Relaxed structures from a DFT study of Ga on Zr's site at the I2 stacking fault on (0001) in Zr (P63/mmc)

They can include metastable forms and reference structures, such as a clean host or a free molecule. Learned potentials proposed many of the starting structures, and made any amorphous part.

A guest at one site (GaZr119), relaxed in r2SCAN:
120
Lattice="9.7341 -5.62 0 0 11.24 0 -1.6224 -0.9367 25.819" pbc="T T T"
Zr 6.492 -3.751 2.56
Zr 1.619 -0.937 2.583
Zr 4.864 -0.931 2.567
Zr 8.104 -0.941 2.566
Zr -0.001 1.871 2.583
Zr 3.238 1.869 2.56
Zr 6.493 1.869 2.566
Zr 1.626 4.678 2.567
Zr 4.865 4.689 2.566
Zr 8.11 4.683 2.584
Zr -0.002 7.498 2.56
Zr 3.237 7.489 2.566
Zr 4.858 -2.807 5.125
Zr 8.116 -2.812 5.147
Zr 3.24 -0.004 5.148
Zr 1.617 2.808 5.148
Zr 4.873 2.813 5.125
Zr 8.108 2.813 5.148
Zr -0.002 5.611 5.125
Zr 6.49 5.615 5.148
Zr 1.623 8.435 5.147
Zr -0.002 -0.001 5.181
Zr 6.487 -0.001 5.157
Zr 3.243 5.619 5.157
Zr 6.451 -3.731 7.694
Zr 8.116 -0.964 7.731
Zr 4.834 -0.938 7.732
Zr 3.276 1.891 7.696
Zr 6.501 1.892 7.733
Zr 1.605 4.655 7.732
Zr 4.889 4.684 7.733
Zr -0.005 7.452 7.694
Zr 3.223 7.511 7.731
Zr 1.553 -0.904 7.786
Zr -0.006 1.797 7.786
Zr 8.168 4.716 7.786
Zr 8.147 -2.888 10.303
Zr 4.869 -2.818 10.306
Ga -0.003 -0.002 10.317
Zr 3.149 -0.001 10.302
Zr 6.482 -0.003 10.296
Zr 1.574 2.727 10.302
Zr 4.856 2.804 10.307
Zr 8.155 2.885 10.305
Zr -0.006 5.625 10.306
Zr 3.239 5.615 10.296
Zr 6.576 5.62 10.305
Zr 1.573 8.5 10.303
Zr 8.156 -4.703 12.832
Zr 1.588 0.917 12.833
Zr 0.005 9.415 12.832
Zr 3.288 -1.892 12.915
Zr 6.52 -1.876 12.873
Zr 4.855 0.921 12.872
Zr 8.111 0.965 12.871
Zr 3.225 3.744 12.872
Zr 6.456 3.727 12.917
Zr 0.006 3.794 12.915
Zr 4.891 6.542 12.871
Zr 1.636 6.585 12.873
Zr 6.514 -3.756 15.444
Zr 3.232 1.866 15.445
Zr 0.004 7.519 15.444
Zr 1.621 -0.932 15.463
Zr 4.88 -0.937 15.477
Zr 8.119 -0.923 15.477
Zr 0.004 1.87 15.463
Zr 6.486 1.87 15.476
Zr 1.629 4.695 15.477
Zr 4.862 4.682 15.476
Zr 8.123 4.69 15.465
Zr 3.26 7.493 15.477
Zr 8.116 -4.682 18.047
Zr 1.624 0.938 18.047
Zr 0.003 9.369 18.047
Zr 3.247 -1.87 18.07
Zr 6.492 -1.876 18.055
Zr 4.867 0.94 18.057
Zr 8.116 0.941 18.056
Zr 0.004 3.747 18.07
Zr 3.248 3.745 18.057
Zr 6.493 3.749 18.069
Zr 1.621 6.56 18.055
Zr 4.873 6.559 18.056
Zr 6.492 -3.747 20.631
Zr 1.623 -0.935 20.637
Zr 4.87 -0.936 20.639
Zr 8.113 -0.936 20.637
Zr 0.002 1.873 20.637
Zr 3.245 1.873 20.632
Zr 6.491 1.875 20.638
Zr 1.625 4.685 20.639
Zr 4.869 4.683 20.638
Zr 8.113 4.684 20.639
Zr 0.001 7.496 20.631
Zr 3.246 7.494 20.637
Zr 8.111 -4.686 23.22
Zr 3.243 -1.873 23.224
Zr 6.489 -1.875 23.221
Zr 1.622 0.937 23.218
Zr 4.867 0.937 23.22
Zr 8.112 0.936 23.218
Zr -0.001 3.745 23.224
Zr 3.245 3.746 23.22
Zr 6.49 3.747 23.227
Zr 1.621 6.558 23.221
Zr 4.866 6.557 23.218
Zr -0.003 9.367 23.22
Zr 6.492 -3.749 25.801
Zr -1.622 -0.936 25.81
Zr 1.621 -0.938 25.802
Zr 4.867 -0.937 25.803
Zr 8.111 -0.935 25.801
Zr -0.002 1.872 25.802
Zr 3.244 1.873 25.799
Zr 6.489 1.875 25.803
Zr 1.623 4.684 25.803
Zr 4.868 4.682 25.803
Zr -0.001 7.497 25.801
Zr 3.246 7.492 25.801

A guest at one site (GaZr119), relaxed in r2SCAN:
120
Lattice="9.7341 -5.62 0 0 11.24 0 -1.6224 -0.9367 25.819" pbc="T T T"
Zr 3.245 0.002 0
Zr 1.624 2.809 0
Zr 4.867 2.81 0.001
Zr 6.49 -3.747 2.579
Zr 1.635 -0.927 2.574
Zr 4.852 -0.927 2.573
Zr 8.117 -0.94 2.557
Zr 0.014 1.88 2.574
Zr 3.242 1.872 2.607
Zr 6.474 1.878 2.573
Zr 1.623 4.666 2.573
Zr 4.864 4.668 2.573
Zr 8.103 4.678 2.556
Zr 0.001 7.494 2.579
Zr 3.245 7.5 2.557
Zr 4.864 -2.779 5.136
Zr 8.141 -2.824 5.137
Zr -0.045 -0.026 5.114
Zr 6.529 -0.026 5.116
Zr 8.081 2.795 5.137
Zr 0.025 5.602 5.136
Zr 6.46 5.601 5.137
Zr 3.242 5.667 5.116
Zr 1.624 8.462 5.137
Zr 3.242 0.066 5.207
Zr 1.679 2.775 5.207
Zr 4.808 2.776 5.206
Zr 6.485 -3.749 7.712
Zr 8.149 -0.962 7.722
Zr 1.599 -0.87 7.713
Zr 4.882 -0.872 7.712
Zr 0.046 1.82 7.713
Zr 6.432 1.819 7.713
Ga 3.239 1.87 7.728
Zr 1.686 4.663 7.712
Zr 4.791 4.66 7.713
Zr 8.066 4.657 7.721
Zr -0.004 7.49 7.712
Zr 3.241 7.538 7.722
Zr 3.24 0.049 10.23
Zr 1.663 2.782 10.23
Zr 4.817 2.781 10.229
Zr 4.875 -2.777 10.296
Zr 8.131 -2.842 10.295
Zr -0.049 -0.028 10.32
Zr 6.526 -0.028 10.322
Zr 8.081 2.777 10.294
Zr 0.033 5.61 10.296
Zr 6.446 5.61 10.294
Zr 3.239 5.666 10.322
Zr 1.605 8.463 10.295
Zr 8.105 -4.685 12.898
Zr 6.504 -1.878 12.9
Zr 3.249 -1.848 12.85
Zr 1.632 0.943 12.86
Zr 4.865 0.942 12.86
Zr 8.128 0.935 12.899
Zr 0.024 3.738 12.85
Zr 3.248 3.743 12.86
Zr 6.474 3.738 12.85
Zr 1.626 6.571 12.9
Zr 4.874 6.571 12.899
Zr -0.005 9.361 12.898
Zr 6.494 -3.745 15.493
Zr 1.627 -0.931 15.462
Zr 4.87 -0.93 15.463
Zr 8.127 -0.939 15.473
Zr 0.008 1.875 15.462
Zr 3.249 1.876 15.459
Zr 6.49 1.876 15.463
Zr 1.63 4.683 15.463
Zr 4.87 4.683 15.463
Zr 8.106 4.68 15.471
Zr 0.004 7.496 15.493
Zr 3.25 7.508 15.473
Zr 8.117 -4.683 18.067
Zr 3.246 -1.87 18.06
Zr 6.49 -1.87 18.067
Zr 1.623 0.937 18.062
Zr 4.868 0.938 18.061
Zr 8.11 0.937 18.067
Zr 0.003 3.746 18.06
Zr 3.246 3.747 18.061
Zr 6.49 3.747 18.06
Zr 1.625 6.555 18.067
Zr 4.866 6.555 18.067
Zr 0.003 9.371 18.067
Zr 6.491 -3.746 20.645
Zr 1.625 -0.933 20.642
Zr 4.868 -0.935 20.64
Zr 8.114 -0.938 20.642
Zr 0.004 1.873 20.642
Zr 3.246 1.874 20.643
Zr 6.489 1.874 20.641
Zr 1.624 4.684 20.64
Zr 4.867 4.683 20.641
Zr 8.112 4.684 20.64
Zr 0.001 7.494 20.645
Zr 3.245 7.496 20.642
Zr 8.114 -4.683 23.226
Zr 3.243 -1.872 23.225
Zr 6.487 -1.873 23.227
Zr 1.623 0.937 23.23
Zr 4.867 0.938 23.225
Zr 8.111 0.937 23.227
Zr 0 3.745 23.225
Zr 3.246 3.746 23.225
Zr 6.491 3.747 23.224
Zr 1.621 6.555 23.227
Zr 4.867 6.556 23.227
Zr 0.001 9.368 23.226
Zr 6.492 -3.751 25.807
Zr 3.249 -3.743 25.806
Zr -1.618 -0.934 25.804
Zr 4.863 -0.934 25.804
Zr 6.49 1.87 25.807
Zr -1.617 4.686 25.806
Zr 1.623 4.679 25.804
Zr 4.864 4.686 25.807
Zr -0.002 7.497 25.807

A guest at one site (GaZr119), relaxed in r2SCAN:
120
Lattice="9.7341 -5.62 0 0 11.24 0 -1.6224 -0.9367 25.819" pbc="T T T"
Zr 3.243 0.069 0.044
Zr 1.681 2.774 0.044
Zr 4.806 2.775 0.045
Zr 6.489 -3.746 2.559
Zr 8.135 -0.95 2.556
Zr 1.621 -0.86 2.557
Zr 4.866 -0.861 2.556
Zr 0.065 1.834 2.557
Zr 6.421 1.833 2.556
Ga 3.242 1.872 2.553
Zr 1.687 4.645 2.556
Zr 4.798 4.644 2.556
Zr 8.085 4.668 2.556
Zr 0 7.492 2.559
Zr 3.245 7.521 2.556
Zr 4.862 -2.77 5.116
Zr 8.148 -2.828 5.115
Zr -0.042 -0.024 5.145
Zr 6.524 -0.023 5.146
Zr 3.243 0.074 5.059
Zr 1.685 2.771 5.059
Zr 4.802 2.772 5.06
Zr 8.072 2.79 5.115
Zr 0.032 5.596 5.116
Zr 6.452 5.595 5.115
Zr 3.242 5.662 5.146
Zr 1.625 8.47 5.115
Zr 6.485 -3.749 7.687
Zr 1.632 -0.928 7.705
Zr 4.844 -0.929 7.706
Zr 8.108 -0.94 7.712
Zr 0.012 1.877 7.705
Zr 3.241 1.871 7.675
Zr 6.468 1.879 7.705
Zr 1.618 4.66 7.706
Zr 4.861 4.662 7.705
Zr 8.104 4.679 7.712
Zr -0.004 7.491 7.687
Zr 3.24 7.492 7.712
Zr 4.865 -2.817 10.291
Zr 8.104 -2.812 10.29
Zr -0.002 -0.001 10.302
Zr 3.24 -0.002 10.284
Zr 6.482 -0.002 10.301
Zr 1.619 2.807 10.284
Zr 4.862 2.807 10.284
Zr 8.112 2.807 10.291
Zr -0.007 5.622 10.291
Zr 3.239 5.615 10.301
Zr 6.486 5.622 10.291
Zr 1.617 8.424 10.29
Zr 8.116 -4.679 12.889
Zr 3.25 -1.869 12.884
Zr 6.496 -1.872 12.89
Zr 1.627 0.939 12.892
Zr 4.872 0.94 12.889
Zr 8.119 0.94 12.89
Zr 0.006 3.749 12.884
Zr 3.251 3.749 12.889
Zr 6.496 3.751 12.886
Zr 1.627 6.562 12.89
Zr 4.873 6.561 12.89
Zr 0.006 9.368 12.889
Zr 6.496 -3.745 15.483
Zr 1.629 -0.933 15.483
Zr 4.872 -0.933 15.479
Zr 8.12 -0.934 15.481
Zr 0.006 1.877 15.483
Zr 3.25 1.877 15.485
Zr 6.495 1.876 15.481
Zr 1.628 4.686 15.479
Zr 4.872 4.687 15.481
Zr 8.118 4.687 15.48
Zr 0.005 7.498 15.483
Zr 3.251 7.499 15.481
Zr 8.114 -4.683 18.075
Zr 3.245 -1.872 18.074
Zr 6.49 -1.871 18.073
Zr 1.625 0.938 18.078
Zr 4.869 0.939 18.075
Zr 8.113 0.938 18.077
Zr 0.001 3.747 18.074
Zr 3.247 3.747 18.075
Zr 6.493 3.749 18.072
Zr 1.624 6.556 18.073
Zr 4.869 6.557 18.077
Zr 0.002 9.369 18.075
Zr 4.865 -0.935 20.647
Zr 1.623 4.681 20.647
Zr 8.115 4.685 20.648
Zr 6.49 -3.748 20.653
Zr 1.623 -0.935 20.662
Zr 8.114 -0.934 20.653
Zr 0.002 1.873 20.662
Zr 3.244 1.873 20.664
Zr 6.491 1.872 20.653
Zr 4.867 4.686 20.653
Zr -0.001 7.494 20.653
Zr 3.248 7.494 20.653
Zr 8.125 -4.677 23.235
Zr 3.231 -1.865 23.233
Zr 6.495 -1.877 23.226
Zr 4.854 0.942 23.234
Zr 8.112 0.937 23.25
Zr 0.001 3.73 23.233
Zr 3.243 3.732 23.234
Zr 6.481 3.742 23.225
Zr 1.622 6.564 23.226
Zr 4.868 6.556 23.25
Zr 0.012 9.375 23.235
Zr 1.621 0.936 23.266
Zr 6.524 -3.764 25.812
Zr 3.244 -3.708 25.81
Zr 4.901 -0.958 25.781
Zr 6.454 1.854 25.812
Zr -1.589 4.663 25.81
Zr 1.621 4.724 25.781
Zr 4.833 4.662 25.812
Zr 8.074 4.661 25.78
Zr 0.002 7.532 25.812

A guest at one site (GaZr119), relaxed in r2SCAN:
120
Lattice="9.7341 -5.62 0 0 11.24 0 -1.6224 -0.9367 25.819" pbc="T T T"
Zr 8.113 -0.976 2.543
Zr 1.563 -0.902 2.491
Zr 4.831 -0.921 2.542
Zr 0 1.805 2.491
Zr 6.521 1.895 2.542
Zr 1.618 4.644 2.542
Zr 4.902 4.7 2.542
Zr 8.17 4.717 2.491
Zr 3.212 7.514 2.543
Zr 6.453 -3.726 2.572
Zr 3.282 1.895 2.573
Zr 0 7.451 2.572
Zr 4.86 -2.808 5.126
Zr 8.123 -2.82 5.116
Zr -0.001 -0.001 5.084
Zr 3.229 -0.007 5.115
Zr 6.487 -0.001 5.101
Zr 1.608 2.8 5.115
Zr 4.873 2.813 5.127
Zr 8.112 2.823 5.115
Zr -0.002 5.612 5.126
Zr 3.243 5.618 5.101
Zr 6.5 5.613 5.115
Zr 1.619 8.444 5.116
Zr 6.488 -3.751 7.712
Zr 1.618 -0.94 7.696
Zr 4.864 -0.936 7.706
Zr 8.103 -0.939 7.706
Zr -0.005 1.871 7.696
Zr 3.237 1.869 7.71
Zr 6.486 1.867 7.707
Zr 1.621 4.68 7.706
Zr 4.86 4.684 7.707
Zr 8.107 4.68 7.693
Zr -0.004 7.494 7.712
Zr 3.238 7.487 7.706
Zr 4.862 -2.813 10.3
Zr 8.108 -2.813 10.3
Zr -0.008 -0.004 10.294
Zr 3.24 -0.003 10.297
Zr 6.484 -0.004 10.297
Zr 1.617 2.807 10.297
Zr 4.86 2.806 10.299
Zr 8.105 2.807 10.299
Zr -0.005 5.617 10.3
Zr 3.239 5.617 10.297
Zr 6.483 5.616 10.299
Zr 1.618 8.428 10.3
Zr 8.117 -4.683 12.896
Zr 3.251 -1.87 12.895
Zr 6.496 -1.871 12.894
Zr 1.625 0.938 12.89
Zr 4.872 0.938 12.893
Zr 8.117 0.94 12.893
Zr 3.248 3.75 12.893
Zr 6.494 3.749 12.898
Zr 0.006 3.75 12.895
Zr 1.628 6.561 12.894
Zr 4.872 6.559 12.893
Zr 0.003 9.371 12.896
Zr 6.494 -3.744 15.486
Zr 1.627 -0.933 15.485
Zr 4.872 -0.932 15.489
Zr 8.117 -0.934 15.487
Zr 0.006 1.876 15.485
Zr 3.249 1.876 15.484
Zr 6.493 1.874 15.487
Zr 1.629 4.686 15.489
Zr 4.869 4.686 15.487
Zr 8.115 4.685 15.489
Zr 0.005 7.495 15.486
Zr 3.25 7.497 15.487
Zr 8.113 -4.682 18.089
Zr 3.247 -1.869 18.08
Zr 6.487 -1.873 18.08
Zr 1.62 0.936 18.075
Zr 4.87 0.935 18.081
Zr 8.113 0.941 18.075
Zr 0.005 3.747 18.08
Zr 6.491 3.748 18.091
Zr 3.245 3.75 18.081
Zr 1.622 6.555 18.08
Zr 4.871 6.555 18.075
Zr 0.002 9.368 18.089
Zr 8.112 -0.943 20.644
Zr 3.252 1.878 20.646
Zr 3.239 7.497 20.644
Zr 6.503 -3.755 20.656
Zr 1.611 -0.942 20.656
Zr 4.868 -0.937 20.67
Zr -0.01 1.866 20.656
Zr 6.492 1.888 20.655
Zr 1.622 4.684 20.67
Zr 4.881 4.678 20.655
Zr 8.115 4.685 20.685
Zr 0 7.509 20.656
Zr 3.21 -1.856 23.236
Zr 6.492 -1.912 23.235
Zr 8.112 0.895 23.206
Zr 1.66 0.959 23.205
Zr 4.901 0.958 23.236
Zr -0.002 3.708 23.236
Zr 3.28 3.765 23.236
Zr 1.59 6.578 23.235
Zr 4.831 6.578 23.206
Zr 8.112 -4.753 23.287
Zr 6.55 3.781 23.286
Zr -0.06 9.402 23.287
Zr 6.49 -3.823 25.797
Zr 8.111 -0.965 25.796
Ga -1.621 -0.936 25.798
Zr 1.555 -0.898 25.797
Zr 4.867 -0.937 25.797
Zr -0.001 1.796 25.797
Zr 3.269 1.888 25.796
Zr 6.557 1.914 25.797
Zr 1.622 4.684 25.797
Zr 4.936 4.722 25.797
Zr -0.066 7.532 25.797
Zr 3.22 7.507 25.796
